Relaxed crystal structures

Hf35Ag (P-6m2), no spin, relaxed in r2SCAN:
{"group": "P-6m2", "cell": {"a": 9.567, "c": 10.077}, "sites": [["Ag", "1a", 0, 0, 0], ["Hf", "1c", "1/3", "2/3", 0], ["Hf", "1e", "2/3", "1/3", 0], ["Hf", "6l", 0.3334, 0.0043, 0], ["Hf", "1b", 0, 0, 0.5], ["Hf", "1d", "1/3", "2/3", 0.5], ["Hf", "1f", "2/3", "1/3", 0.5], ["Hf", "6m", 0.3325, -0.0013, 0.5], ["Hf", "6n", 0.1104, 0.8896, 0.2494], ["Hf", "6n", 0.4446, 0.5554, 0.2489], ["Hf", "6n", 0.7778, 0.2222, 0.252]]}

Hf35Cu (P-6m2), no spin, relaxed in r2SCAN:
{"group": "P-6m2", "cell": {"a": 9.554, "c": 10.039}, "sites": [["Cu", "1a", 0, 0, 0], ["Hf", "1c", "1/3", "2/3", 0], ["Hf", "1e", "2/3", "1/3", 0], ["Hf", "6l", 0.331, 0.0046, 0], ["Hf", "1b", 0, 0, 0.5], ["Hf", "1d", "1/3", "2/3", 0.5], ["Hf", "1f", "2/3", "1/3", 0.5], ["Hf", "6m", 0.3318, -0.0017, 0.5], ["Hf", "6n", 0.109, 0.891, 0.2466], ["Hf", "6n", 0.4446, 0.5554, 0.2481], ["Hf", "6n", 0.7778, 0.2222, 0.2518]]}

ScHf3N (Pmn21), relaxed in PBEsol:
{"group": "Pmn2_1", "cell": {"a": 6.387, "b": 5.567, "c": 5.099}, "sites": [["Sc", "2a", 0, 0.1744, 0], ["Hf", "2a", 0, 0.8299, 0.4973], ["Hf", "4b", 0.2487, 0.3491, 0.5078], ["N", "2a", 0, 0.5088, 0.7523]]}
